Relaxed structures: amorphous SiO2/HfO2 with an oxide layer of 75% Cs and 25% La

Each slab has the added oxide between SiO2 below and HfO2 above. Learned potentials melted, quenched and relaxed it. DFT then relaxed only its middle, for up to 12 steps.

A slab (Cs6Hf24La2O102Si24), relaxed in r2SCAN:
158
Lattice="10.5 0 0 0 10.5 0 0 0 30" pbc="T T F"
O 6.117 7.909 5.119
O 3.55 8.438 5.057
O 8.722 7.001 5.29
O 0.806 8.001 5.251
O 2.307 5.9 5.498
O 5.354 0.035 5.716
Si 2.321 7.546 5.679
Si 4.986 8.916 5.744
O 6.654 5.325 5.759
Si 7.18 6.887 5.849
O 6.625 2.439 6.121
Si 10.06 7.42 6.155
Si 6.469 0.862 6.641
O 7.717 10.283 6.585
O 0.992 3.598 6.692
Si 6.401 3.985 6.702
Si 1.484 5.181 6.747
O 0.138 6.085 6.916
O 9.618 8.591 7.207
O 4.889 4.062 7.271
O 7.299 7.582 7.335
O 2.421 7.739 7.294
O 4.834 8.659 7.35
Si 8.091 9.01 7.572
O 7.447 4.266 7.901
Si 1.266 2.675 8.027
O 2.571 5.163 7.972
O 0.709 1.144 8.139
Si 3.432 8.661 8.144
O 2.777 10.134 8.137
O 2.889 2.609 8.218
O 6.251 1.048 8.266
Si 3.678 4.028 8.338
O 7.85 9.565 9.072
Si 1.674 0.262 9.193
O 0.239 3.314 9.179
Si 7.837 5.21 9.19
O 8.863 6.373 9.196
Si 7.299 0.566 9.422
O 8.582 1.547 9.489
O 3.663 8.02 9.569
O 6.347 5.764 9.706
O 4.186 4.253 9.857
Si 9.421 2.824 10.052
O 1.028 9.569 10.104
O 8.394 4.045 10.237
O 2.275 1.282 10.352
Cs 0.825 6.029 10.414
Si 5.211 5.209 10.686
O 6.487 0.427 10.796
Si 3.911 7.898 11.144
O 4.318 6.363 11.408
O 9.982 2.431 11.526
O 5.15 8.818 11.597
Cs 7.926 7.682 11.701
Si 1.159 9.177 11.748
O 5.982 4.523 11.895
O 2.556 8.265 11.895
Si 5.501 10.367 11.946
Si 2.587 1.18 11.968
O 4.12 0.652 12.068
O 10.477 8.351 12.32
O 1.543 0.068 12.524
O 6.336 2.19 12.856
O 2.458 2.497 12.9
Si 9.432 2.578 13.046
Si 6.684 3.746 13.094
O 8.343 3.814 13.094
O 6.364 10.243 13.335
O 8.659 1.202 13.498
Si 7.052 1.131 13.864
O 0.161 2.897 14.017
Si 1.78 2.773 14.407
O 6.156 4.245 14.496
Cs 9.996 5.934 15.031
O 2.224 4.122 15.177
O 6.817 1.508 15.38
O 2.045 1.606 15.487
Cs 4.376 6.338 15.524
Cs 9.944 0.049 16.077
Hf 6.818 3.475 16.319
O 8.802 3.599 16.391
O 8.063 8.047 16.55
O 6.772 5.362 16.848
Cs 5.849 10.155 17.343
La 2.551 2.948 17.364
O 4.957 3.271 17.652
Hf 7.673 6.8 17.869
O 7.338 2.409 18.046
O 0.423 2.462 18.162
O 9.619 5.744 18.212
Hf 9.171 3.408 18.357
O 5.719 7.322 18.536
O 2.138 4.778 19.315
O 2.935 1.216 19.41
Hf 5.957 3.095 19.371
O 7.325 4.615 19.492
O 1.42 7.795 19.524
O 7.841 8.124 19.568
Hf 0.511 5.979 19.671
O 8.934 1.791 19.779
O 5.901 1.126 20.172
O 9.98 4.145 20.288
La 0.658 1.42 20.382
Hf 5.806 7.766 20.39
O 4.389 9.291 20.537
O 4.44 3.209 20.747
O 4.196 6.584 20.859
Hf 3.933 0.814 20.957
Hf 2.693 8.089 21.005
Hf 7.789 1.007 21.108
Hf 3.067 4.612 21.095
O 9.637 6.563 21.095
O 9.552 10.195 21.132
Hf 8.347 4.868 21.177
Hf 8.79 8.398 21.243
O 1.87 3.002 21.637
O 7.291 2.974 21.608
O 1.758 6.277 21.617
O 7.05 6.526 21.606
O 7.019 9.604 21.607
O 2.099 10.023 21.557
O 3.079 1.165 23.246
O 8.328 1.163 23.244
O 3.08 4.654 23.244
O 8.328 4.66 23.244
O 3.082 8.155 23.24
O 8.335 8.157 23.244
O 0.549 1.158 23.435
O 5.8 1.159 23.438
O 0.55 4.657 23.435
O 5.801 4.657 23.441
O 0.555 8.158 23.443
O 5.805 8.156 23.433
Hf 1.669 2.909 23.727
Hf 6.918 2.908 23.727
Hf 1.669 6.406 23.722
Hf 6.921 6.407 23.726
Hf 1.666 9.909 23.725
Hf 6.918 9.91 23.721
Hf 4.331 1.158 24.831
Hf 9.58 1.158 24.829
Hf 4.332 4.656 24.832
Hf 9.583 4.657 24.83
Hf 4.334 8.155 24.824
Hf 9.582 8.157 24.831
O 3.036 2.915 25.205
O 8.287 2.915 25.202
O 3.038 6.408 25.195
O 8.289 6.41 25.201
O 3.035 9.91 25.196
O 5.476 9.905 25.246
O 8.282 9.912 25.197
O 0.229 2.905 25.253
O 5.48 2.904 25.256
O 0.231 6.405 25.252
O 5.481 6.409 25.253
O 0.225 9.909 25.254

A slab (Cs6Hf24La2O102Si24), relaxed in r2SCAN:
158
Lattice="10.5 0 0 0 10.5 0 0 0 30" pbc="T T F"
O 10.174 3.996 5.171
O 0.719 6.55 5.239
O 10.313 9.225 5.331
O 7.575 3.194 5.473
O 2.319 4.42 5.549
O 6.128 1.006 5.649
O 9.475 1.37 5.562
O 4.923 3.544 5.823
Si 0.816 5 5.803
Si 9.132 2.937 5.879
Si 0.765 8.012 5.942
O 2.261 8.677 6.002
Si 6.217 2.586 6.15
O 4.152 6.164 6.091
Si 10.264 0.127 6.216
O 5.412 8.695 6.225
Si 3.755 4.588 6.322
O 3.888 0.28 6.402
O 1.303 0.606 6.432
Si 5.433 10.312 6.543
Si 2.505 10.096 6.804
Si 4.936 7.294 6.968
O 0.504 5.069 7.401
O 6.242 6.45 7.415
O 9.269 3.171 7.483
O 0.287 7.834 7.487
O 9.679 10.195 7.678
O 6.409 2.52 7.775
O 8.171 8.088 7.836
O 3.454 4.271 7.886
O 6.099 10.469 8.026
Si 9.619 8.668 8.236
Si 9.75 4.507 8.268
O 4.032 7.667 8.272
O 8.523 5.543 8.395
Si 7.463 6.754 8.408
O 2.544 9.824 8.397
Si 6.594 1.3 8.836
Si 3.43 8.805 9.312
Si 3.042 4.326 9.447
O 2.118 2.958 9.529
O 7.934 0.914 9.675
O 9.894 8.264 9.716
O 5.31 1.572 9.823
O 10.214 3.986 9.764
O 6.848 7.154 9.842
O 2.047 5.54 9.97
O 10.387 1.433 10.341
Si 0.736 2.817 10.345
O 4.414 9.693 10.253
O 4.385 4.373 10.361
O 2.521 8.055 10.396
Si 9.018 0.754 10.912
Si 4.625 0.646 10.962
Si 1.956 6.737 11.116
Si 9.692 8.187 11.281
Si 6.783 7.197 11.48
O 9.351 9.774 11.548
O 3.228 1.165 11.63
O 6.494 3.165 11.578
Si 5.366 4.35 11.681
O 0.488 7.288 11.712
O 6.337 5.647 11.812
O 8.439 7.331 11.838
O 1.226 2.952 11.924
O 5.729 0.675 12.178
O 8.336 1.499 12.182
O 2.745 6.2 12.386
O 6.011 8.21 12.369
Cs 9.175 4.642 12.464
Si 6.768 1.891 12.558
Si 2.015 1.597 12.708
O 4.543 4.101 13.011
O 1.105 0.416 13.168
Hf 2.464 4.54 13.595
Cs 3.462 9.025 13.724
O 2.628 2.445 13.962
O 6.722 2.221 14.109
O 0.815 5.214 14.323
Cs 8.655 9.681 14.61
Cs 5.826 6.505 15.027
La 4.734 2.744 15.343
O 3.337 4.849 15.276
Cs 8.49 3.805 15.838
La 1.632 6.15 16.39
O 4.762 0.852 16.622
O 3.828 7.724 16.621
O 10.422 7.859 16.573
Cs 0.927 1.039 16.657
O 5.662 4.133 16.934
O 0.561 4.216 17.155
O 8.383 9.421 18.162
Hf 9.686 7.879 18.344
O 8.882 2.881 18.445
O 3.249 5.87 18.422
O 8.594 5.992 18.393
Hf 4.652 0.66 18.524
O 3.753 2.653 18.547
Hf 4.235 7.886 18.471
O 3.118 9.737 18.456
Hf 4.827 4.503 18.637
Hf 10.081 4.488 18.784
O 0.605 6.374 18.936
O 5.719 6.474 19.006
O 5.634 9.305 19.033
O 6.448 1.193 19.311
O 0.404 8.916 19.503
O 1.182 1.153 19.588
Hf 7.481 9.79 19.827
O 6.353 4.114 19.863
Hf 7.747 2.561 19.996
Hf 7.398 5.986 20.018
Hf 2.41 2.579 20.094
O 1.062 4.117 20.094
Hf 2.155 5.941 20.104
Hf 1.95 9.857 20.071
O 3.123 7.815 20.374
O 8.273 7.859 20.397
O 8.656 0.817 20.584
O 3.586 0.873 20.564
O 3.564 4.423 20.563
O 8.771 4.442 20.583
O 2.252 2.626 22.182
O 7.503 2.628 22.187
O 2.243 6.111 22.185
O 7.493 6.112 22.187
O 2.25 9.615 22.184
O 7.502 9.615 22.185
O 4.777 2.621 22.38
O 10.026 2.617 22.377
O 4.769 6.12 22.386
O 10.02 6.114 22.381
O 4.772 9.617 22.381
O 10.026 9.612 22.373
Hf 3.662 0.87 22.669
Hf 8.913 0.864 22.667
Hf 3.656 4.368 22.672
Hf 8.903 4.364 22.673
Hf 3.656 7.867 22.672
Hf 8.908 7.863 22.669
Hf 0.993 2.617 23.765
Hf 6.245 2.62 23.769
Hf 0.988 6.112 23.769
Hf 6.24 6.117 23.773
Hf 0.992 9.612 23.765
Hf 6.242 9.617 23.767
O 2.284 0.869 24.133
O 7.536 0.869 24.134
O 2.28 4.366 24.143
O 7.53 4.368 24.148
O 2.28 7.865 24.14
O 7.532 7.865 24.138
O 5.096 0.868 24.195
O 10.345 0.862 24.192
O 5.089 4.368 24.201
O 10.338 4.364 24.199
O 5.091 7.872 24.202
O 10.341 7.865 24.197

A slab (Cs6Hf24La2O102Si24), relaxed in r2SCAN:
158
Lattice="10.5 0 0 0 10.5 0 0 0 30" pbc="T T F"
O 3.506 0.895 5.045
O 6.03 0.002 5.173
O 0.724 1.404 5.196
O 8.492 1.073 5.274
O 3.828 8.836 5.484
Si 4.524 10.298 5.709
Si 2.151 1.126 5.928
O 1.508 7.546 6.046
Si 7.138 0.727 6.118
Si 9.848 1.529 6.053
O 7.426 4.479 6.102
O 4.62 3.964 6.158
O 1.972 4.996 6.255
O 9.909 5.659 6.336
O 9.697 3.078 6.46
Si 2.565 8.672 6.529
O 6.497 2.115 6.689
Si 0.924 6.165 6.72
O 1.912 10.171 6.65
O 2.488 2.455 6.824
Si 6.124 3.7 6.761
Si 3.104 3.962 6.825
Si 8.919 4.444 6.808
O 4.598 0.019 7.347
O 7.571 10.186 7.302
O 9.974 0.565 7.366
O 3.237 8.404 8.003
Si 8.942 10.105 8.184
O 6.092 4.233 8.304
O 3.309 4.565 8.29
O 0.801 6.593 8.289
O 8.658 4.427 8.426
O 9.435 8.549 8.419
Si 4.135 9.627 8.632
O 6.966 6.44 9.039
Si 7.285 4.861 9.192
O 5.414 8.692 9.199
O 8.587 0.514 9.444
Si 10.443 7.648 9.35
Cs 0.629 2.774 9.645
O 3.539 0.074 9.741
Si 3.724 4.866 9.858
Si 5.822 7.284 9.909
O 4.566 6.242 10.009
O 0.912 8.696 10.156
O 4.544 3.569 10.426
O 9.387 7.084 10.498
O 7.461 4.16 10.639
O 2.391 4.934 10.799
Si 8.72 0.362 11.033
O 10.31 0.411 11.3
O 6.718 7.344 11.281
O 8.2 9.396 11.399
Si 3.762 10.348 11.382
Si 8.263 7.762 11.545
Si 0.831 9.646 11.524
O 7.893 1.611 11.613
O 4.474 1.259 11.819
Si 4.577 2.852 11.89
Si 7.541 3.181 11.942
O 4.538 9.099 11.86
O 2.203 10.379 11.88
Si 2.179 4.602 12.444
O 0.726 3.835 12.509
O 6.038 3.172 12.592
O 3.348 3.429 12.744
O 0.318 8.759 12.736
O 8.644 3.687 12.973
O 8.617 7.49 13.092
O 2.389 5.739 13.471
Si 10.152 3.441 13.717
Cs 6.341 10.232 13.857
Si 9.74 8.389 13.954
O 10.306 1.921 14.179
Cs 2.877 8.303 14.336
O 9.13 9.71 14.612
O 10.148 4.412 14.983
O 0.034 7.535 15.014
O 4.242 10.479 15.649
Cs 3.481 4.373 15.712
Cs 7.229 3.437 15.777
La 10.401 0.605 16.07
La 0.075 5.969 16.575
O 1.731 9.927 16.999
O 2.127 7.045 17.138
Hf 3.411 0.6 17.167
O 2.007 2.246 17.225
Cs 5.552 7.68 17.255
O 9.044 1.955 17.391
O 4.917 2.108 17.443
O 8.638 6.865 17.472
Hf 1.885 8.341 18.511
O 3.683 9.633 18.663
O 0.063 4.194 18.797
O 10.42 9.403 18.812
O 3.64 4.25 18.903
O 7.362 9.141 18.867
Hf 1.889 3.037 19.022
Hf 8.954 7.916 19.047
O 7.122 3.618 19.051
Hf 9.059 2.663 19.165
Hf 5.16 2.755 19.223
O 0.375 6.949 19.299
O 3.267 1.748 19.787
O 0.462 1.785 19.771
O 5.634 6.24 19.901
O 2.952 7.182 19.889
O 5.652 1.042 20.127
O 8.591 1.076 20.268
O 8.61 6.415 20.39
Hf 7.076 5.097 20.523
Hf 0.004 5.381 20.482
Hf 3.788 5.582 20.457
Hf 7.095 10.18 20.483
Hf 3.811 10.399 20.497
Hf 10.473 10.486 20.498
O 1.832 4.382 20.868
O 1.864 9.669 20.864
O 8.979 3.971 20.979
O 8.927 9.157 21.043
O 5.343 3.954 21.051
O 5.356 9.202 21.075
O 0.134 5.238 22.644
O 3.619 5.239 22.644
O 7.124 5.237 22.64
O 0.133 10.489 22.648
O 3.628 10.487 22.651
O 7.131 10.488 22.653
O 0.133 2.711 22.846
O 3.631 2.711 22.844
O 7.135 2.712 22.841
O 0.127 7.963 22.839
O 3.626 7.962 22.845
O 7.128 7.962 22.836
Hf 1.881 3.829 23.132
Hf 5.381 3.828 23.126
Hf 8.884 3.826 23.128
Hf 1.877 9.079 23.132
Hf 5.378 9.079 23.136
Hf 8.879 9.079 23.131
Hf 0.133 1.24 24.235
Hf 3.632 1.242 24.235
Hf 7.134 1.245 24.235
Hf 0.127 6.493 24.229
Hf 3.624 6.49 24.229
Hf 7.126 6.492 24.224
O 1.878 5.199 24.606
O 5.374 5.199 24.595
O 8.877 5.201 24.596
O 1.88 10.448 24.607
O 5.381 10.449 24.608
O 8.886 10.449 24.605
O 1.884 2.391 24.662
O 5.385 2.391 24.655
O 8.882 2.392 24.662
O 1.873 7.642 24.659
O 5.379 7.639 24.657
O 8.874 7.641 24.656

A slab (Cs6Hf24La2O102Si24), relaxed in r2SCAN:
158
Lattice="10.5 0 0 0 10.5 0 0 0 30" pbc="T T F"
O 4.682 3.587 5.179
O 3.889 1.062 5.263
O 7.399 4.626 5.291
O 5.248 6.187 5.256
O 4.439 8.883 5.353
O 2.062 2.992 5.616
O 0.279 1.008 5.695
Si 5.783 4.693 5.674
Si 3.622 2.554 5.902
O 9.86 3.636 5.867
O 9.553 6.292 6.025
O 8.658 9.953 5.952
Si 5.192 7.603 6.051
Si 4.602 10.347 6.06
O 6.201 0.14 6.228
Si 0.587 2.57 6.187
Si 8.778 4.847 6.191
O 6.732 8.081 6.328
O 0.325 8.695 6.462
Si 10.162 10.208 6.493
Si 7.301 9.563 6.73
Si 10.303 7.266 7.116
O 5.727 4.439 7.267
O 4.367 7.405 7.421
O 3.867 2.398 7.521
O 4.069 10.345 7.605
O 8.222 4.952 7.738
O 1.017 6.368 7.732
O 0.714 2.523 7.803
O 10.142 0.188 8.047
O 7.586 9.566 8.333
Si 6.739 4.906 8.424
O 9.318 7.638 8.36
Si 4.22 1.172 8.547
O 6.915 6.723 8.657
Si 10.347 1.604 8.814
Si 4.479 6.776 8.895
Si 7.891 7.971 8.991
O 8.855 2.14 9.145
Si 1.542 7.131 9.148
O 1.922 8.721 9.091
O 5.159 5.376 9.32
O 5.53 1.229 9.441
O 2.96 6.417 9.499
O 2.998 0.672 9.612
O 6.982 3.854 9.689
O 5 8.029 9.78
O 0.644 1.887 10.2
Si 8.005 2.791 10.345
O 3.007 3.427 10.321
Si 2.332 9.821 10.257
O 0.491 6.942 10.375
O 8.352 7.868 10.59
Si 5.831 0.841 10.991
Si 1.681 2.853 10.984
O 1.006 10.029 11.15
O 7.242 1.604 11.182
Si 9.713 7.296 11.318
Si 4.845 8.534 11.303
La 4.127 5.08 11.385
O 3.371 9.212 11.355
O 5.96 9.766 11.41
O 8.801 3.516 11.532
O 0.85 4.191 11.501
O 4.765 1.426 12.032
O 9.46 5.935 12.216
Si 9.945 4.342 12.337
O 4.96 7.322 12.334
O 2.15 2.087 12.385
O 10.066 8.385 12.478
Si 0.329 9.863 12.639
O 9.815 0.543 13.016
Si 3.693 2.16 13.028
O 4.214 3.705 13.12
O 10.114 3.863 13.859
O 1.322 9.782 13.908
Cs 7.364 1.243 14.072
Cs 7.361 7.869 14.127
O 3.518 1.531 14.466
La 0.781 1.591 14.666
Cs 0.826 6.919 14.747
Cs 3.85 9.427 15.432
Cs 7.752 4.443 15.778
Cs 3.482 4.234 15.858
O 9.319 1.6 16.246
O 5.741 6.979 16.389
O 9.166 6.831 16.48
O 1.878 1.978 16.709
Hf 9.198 1.323 18.111
O 4.75 3.105 18.127
Hf 5.535 6.797 18.223
O 0.435 0.097 18.283
O 7.388 0.213 18.291
O 0.686 5.405 18.336
Hf 9.463 6.631 18.297
O 0.654 7.931 18.341
O 3.74 8.137 18.254
O 3.877 5.584 18.371
O 3.997 0.509 18.496
Hf 2.026 1.448 18.516
O 7.45 5.791 18.466
O 7.709 2.782 18.645
Hf 5.85 1.651 18.882
Hf 2.271 6.857 18.895
O 0.047 2.564 18.973
O 5.904 8.352 19.526
O 9.005 8.202 19.589
O 2.423 3.019 19.748
Hf 4.131 4.129 19.82
Hf 3.969 9.458 19.824
Hf 0.662 4.16 19.912
Hf 7.377 4.353 19.902
Hf 0.442 9.344 19.858
Hf 7.511 9.494 19.925
O 2.157 0.176 20.315
O 9.286 5.131 20.276
O 5.696 5.509 20.33
O 2.255 8.214 20.327
O 5.738 0.223 20.411
O 9.249 0.189 20.35
O 5.779 2.944 20.396
O 2.288 5.46 20.419
O 0.494 4.275 22.023
O 3.992 4.274 22.023
O 7.488 4.276 22.026
O 0.503 9.525 22.02
O 4.004 9.524 22.024
O 7.499 9.527 22.02
O 0.496 1.554 22.213
O 3.997 1.553 22.22
O 7.496 1.557 22.217
O 0.497 6.803 22.218
O 3.999 6.804 22.22
O 7.498 6.804 22.218
Hf 2.246 0.44 22.503
Hf 5.747 0.44 22.506
Hf 9.246 0.442 22.499
Hf 2.247 5.691 22.504
Hf 5.746 5.689 22.508
Hf 9.246 5.691 22.506
Hf 0.494 3.026 23.607
Hf 3.993 3.028 23.609
Hf 7.493 3.026 23.61
Hf 0.5 8.278 23.605
Hf 4.001 8.277 23.61
Hf 7.5 8.277 23.607
O 2.241 1.882 24.029
O 5.745 1.88 24.034
O 9.246 1.879 24.03
O 2.242 4.325 23.981
O 5.737 4.322 23.984
O 9.239 4.322 23.98
O 2.249 7.134 24.029
O 5.751 7.13 24.035
O 9.25 7.131 24.034
O 2.251 9.576 23.981
O 5.752 9.573 23.983
O 9.249 9.573 23.973

A slab (Cs6Hf24La2O102Si24), relaxed in r2SCAN:
158
Lattice="10.5 0 0 0 10.5 0 0 0 30" pbc="T T F"
O 6.951 3.549 5.112
O 6.337 0.711 5.182
O 8.089 6.135 5.438
O 4.456 2.57 5.483
O 9.718 8.455 5.495
Si 6.037 2.273 5.624
O 1.895 8.942 5.646
O 7.079 8.586 5.664
O 0.237 0.528 5.789
Si 8.378 7.651 6.03
O 2.039 2.406 6.119
Si 7.242 4.876 6.084
Si 0.393 9.435 6.088
Si 6.135 9.835 6.103
O 3.613 6.975 6.174
O 4.548 9.423 6.154
O 5.799 5.492 6.478
Si 3.227 8.515 6.501
O 9.952 2.892 6.61
Si 0.662 1.818 6.695
Si 3.451 2.865 6.738
O 3.433 4.455 7.02
Si 4.321 5.8 7.044
O 6.229 2.314 7.221
O 8.01 4.345 7.429
O 8.595 7.397 7.617
O 6.647 10.227 7.601
O 0.296 9.447 7.701
Si 8.977 3.139 7.893
O 2.76 8.645 8.075
Si 6.831 1.205 8.222
O 3.767 2.085 8.156
O 0.946 1.65 8.306
O 8.358 1.677 8.324
O 4.397 6.359 8.541
Si 1.286 8.733 8.763
O 0.512 7.299 8.939
Si 9.378 7.224 9.027
O 9.816 3.492 9.216
O 5.353 4.04 9.307
Si 4.714 2.54 9.442
O 5.926 1.438 9.567
Si 0.563 2.536 9.604
Si 4.894 5.532 9.847
O 8.91 8.548 9.843
O 1.702 3.598 10.004
O 9.048 5.928 9.967
O 1.309 9.537 10.183
O 6.038 6.407 10.537
O 0.252 1.455 10.741
O 3.638 5.226 10.841
O 3.883 2.59 10.86
Si 2.83 3.849 11.123
Si 0.631 -0.001 11.327
Si 8.951 8.516 11.456
Si 9.239 5.766 11.604
O 9.714 9.873 11.9
O 9.841 7.252 12.014
O 7.421 8.275 11.954
O 10.17 4.563 12.133
Si 6.561 6.811 12.063
O 7.771 5.677 12.301
O 1.649 0.203 12.569
O 2.194 3.963 12.591
Cs 5.26 0.074 12.9
O 5.409 6.876 13.095
Si 0.672 3.903 13.282
O 0.357 2.304 13.412
Si 1.315 1.086 13.973
O 2.771 1.66 14.47
Cs 2.813 8.101 14.508
O 0.592 4.638 14.678
Cs 4.591 4.649 14.657
Cs 8.709 9.001 14.815
O 0.666 0.033 14.977
O 5.719 9.083 15.27
Cs 8.128 2.839 15.488
O 5.041 1.367 15.751
Si 3.477 1.585 16.003
O 0.565 2.344 16.193
O 2.339 5.862 16.355
O 7.682 0.385 16.583
O 2.806 0.272 16.721
Hf 1.229 4.198 16.696
O 3.126 2.991 16.823
Hf 5.858 10.138 16.787
Hf 0.736 0.592 17.052
Cs 8.712 6.729 17.448
O 9.967 9.628 17.4
O 10.135 4.338 17.904
O 4.493 8.939 18.093
La 3.18 6.835 18.237
O 7.128 9.006 18.186
O 9.913 1.538 18.539
O 4.582 1.344 18.592
O 7.361 4.558 18.561
Hf 8.484 10.418 18.588
O 2.144 4.604 18.697
O 1.877 8.729 18.724
O 1.917 1.345 18.802
O 7.348 1.675 18.753
Hf 3.345 2.953 19.082
Hf 8.717 3.202 19.071
Hf 3.341 10.245 19.098
O 5.018 6.153 19.382
O 10.305 6.66 19.868
La 6.024 8.324 20.088
O 4.943 3.306 20.19
Hf 6.323 4.931 20.239
O 10.067 10.038 20.162
Hf 6.04 1.413 20.294
Hf 0.861 5.027 20.291
Hf 0.753 8.391 20.339
Hf 0.619 1.352 20.381
O 10.193 3.288 20.482
O 4.737 10.301 20.535
O 7.438 10.355 20.614
O 2.184 6.651 20.731
O 2.221 3.01 20.758
O 7.498 3.155 20.805
O 7.4 6.536 20.804
O 2.066 10.215 20.811
O 1.012 1.416 22.417
O 6.261 1.416 22.423
O 1.012 4.917 22.418
O 6.262 4.915 22.424
O 1.013 8.415 22.419
O 6.263 8.415 22.423
O 3.54 1.411 22.619
O 8.788 1.411 22.619
O 3.54 4.911 22.617
O 8.789 4.912 22.618
O 3.541 8.411 22.615
O 8.79 8.41 22.619
Hf 2.427 3.161 22.902
Hf 7.676 3.161 22.907
Hf 2.427 6.661 22.901
Hf 7.676 6.661 22.907
Hf 2.428 10.161 22.902
Hf 7.677 10.16 22.908
Hf 5.013 1.409 24.008
Hf 10.265 1.41 24.003
Hf 5.012 4.91 24.007
Hf 10.264 4.911 24.004
Hf 5.012 8.409 24.006
Hf 10.265 8.409 24.005
O 1.06 3.162 24.374
O 3.867 3.162 24.429
O 6.308 3.163 24.381
O 9.119 3.161 24.429
O 1.06 6.663 24.376
O 3.867 6.66 24.429
O 6.308 6.664 24.381
O 9.119 6.66 24.432
O 1.06 10.165 24.375
O 3.868 10.16 24.43
O 6.308 10.163 24.38
O 9.12 10.16 24.431

A slab (Cs6Hf24La2O102Si24), relaxed in r2SCAN:
158
Lattice="10.5 0 0 0 10.5 0 0 0 30" pbc="T T F"
O 7.549 8.555 5.086
O 10.416 8.448 5.223
O 9.002 6.321 5.267
O 5.518 10.246 5.43
O 6.22 2.295 5.617
Si 8.935 7.883 5.627
O 3.552 1.296 5.727
O 8.865 1.651 5.81
O 2.268 9.375 5.839
O 2.024 6.709 5.88
O 0.997 1.225 5.956
O 0.493 4.634 6.026
Si 5.123 1.172 6.107
O 8.237 4.099 6.077
Si 1.264 8.144 6.126
Si 6.49 9.203 6.165
Si 7.66 2.62 6.329
Si 9.44 5.14 6.295
Si 2.34 0.419 6.361
Si 1.809 5.321 6.746
Si 10.136 1.412 6.78
O 3.163 4.462 7.048
O 5.609 8.139 7.02
O 8.773 8.165 7.235
O 7.305 10.165 7.213
O 9.89 0.076 7.659
O 5.156 1.197 7.745
O 0.75 8.021 7.675
O 10.246 2.674 7.809
O 9.471 5.821 7.773
O 7.465 2.416 7.933
Si 8.641 9.618 7.937
O 2.434 0.303 7.971
O 1.423 5.681 8.299
O 5.323 3.706 8.445
Si 4.047 4.688 8.44
O 4.529 6.225 8.451
Si 0.167 6.698 8.472
Si 5.025 7.752 8.496
Si 6.013 2.256 8.642
O 3.753 8.69 8.912
Si 2.422 9.516 8.929
Si 10.353 2.488 9.511
O 6.236 7.831 9.529
O 8.358 9.443 9.503
O 3.278 4.487 9.829
O 0.493 1.058 9.947
O 10.312 7.154 9.941
O 1.325 9.135 9.904
O 0.841 3.638 10.069
O 5.964 2.022 10.203
O 8.956 2.58 10.344
Si 7.172 8.825 10.489
O 6.062 10.008 10.719
Si 2.198 3.964 10.912
Cs 8.034 5.476 10.904
Si 0.575 8.011 11.18
Si 6.052 0.946 11.416
Si 0.556 0.37 11.453
O 2.901 2.697 11.587
O 2.136 7.535 11.579
O 10.407 9.407 11.749
O 7.625 8.121 11.79
O 2.13 0.296 11.873
Si 8.785 2.246 12.004
O 1.868 4.978 12.109
O 7.449 1.259 12.158
O 4.719 1.022 12.327
O 10.133 1.362 12.371
O 0.031 6.946 12.428
Si 3.112 1.415 12.577
Si 1.581 6.467 12.748
O 8.626 3.521 12.88
Cs 4.803 8.116 12.957
Cs 5.738 3.745 13.719
O 2.775 1.602 14.089
O 2.095 6.656 14.212
Cs 9.691 8.921 14.784
Cs 0.41 3.725 15.052
O 4.431 9.126 15.506
O 4.52 5.375 15.708
O 4.829 2.437 15.973
La 3.521 0.53 16.207
La 3.31 7.36 16.32
O 1.59 9.247 16.608
Hf 3.831 3.9 16.796
Cs 7.166 5.867 16.961
O 2.227 2.504 17.122
O 2.281 5.33 17.288
O 7.99 3.53 18.239
O 7.904 8.159 18.271
O 10.354 0.569 18.413
O 5.035 3.821 18.404
O 10.398 7.407 18.391
O 5.097 7.78 18.401
O 7.625 0.528 18.517
O 5.093 0.598 18.469
Hf 0.975 9.244 18.464
O 0.234 4.005 18.664
Hf 1.169 2.125 18.808
Hf 6.632 2.27 18.842
Hf 1.186 5.884 18.887
Hf 6.476 9.323 18.909
O 2.34 0.184 19.043
O 2.378 7.804 18.978
O 8.06 5.766 19.888
O 2.778 2.528 19.979
Hf 9.063 4.046 19.964
Hf 4.065 7.372 20.037
Hf 8.952 7.535 19.959
Hf 9.047 0.503 20.08
Hf 3.928 0.714 20.09
O 2.783 5.582 20.062
Hf 4.107 4.11 20.184
O 7.899 2.281 20.409
O 10.384 9.287 20.413
O 10.451 2.16 20.527
O 5.274 2.296 20.544
O 4.913 9.314 20.504
O 7.735 9.295 20.492
O 5.238 5.787 20.584
O 10.487 5.815 20.565
O 4.022 0.532 22.203
O 9.272 0.53 22.195
O 4.017 4.035 22.206
O 9.269 4.038 22.196
O 4.018 7.532 22.205
O 9.269 7.531 22.195
O 1.299 0.527 22.394
O 6.546 0.53 22.396
O 1.296 4.027 22.397
O 6.543 4.031 22.4
O 1.297 7.526 22.399
O 6.545 7.529 22.401
Hf 0.187 2.276 22.679
Hf 5.434 2.279 22.689
Hf 0.183 5.777 22.682
Hf 5.431 5.781 22.691
Hf 0.186 9.276 22.68
Hf 5.435 9.28 22.689
Hf 2.769 0.526 23.787
Hf 8.023 0.528 23.781
Hf 2.767 4.026 23.79
Hf 8.021 4.03 23.783
Hf 2.768 7.526 23.79
Hf 8.022 7.528 23.784
O 9.316 2.282 24.149
O 1.622 2.275 24.211
O 4.064 2.28 24.161
O 6.877 2.279 24.21
O 1.621 5.774 24.212
O 4.062 5.781 24.164
O 6.875 5.779 24.214
O 9.315 5.782 24.156
O 1.622 9.278 24.211
O 4.064 9.279 24.16
O 6.876 9.281 24.212
O 9.317 9.278 24.151
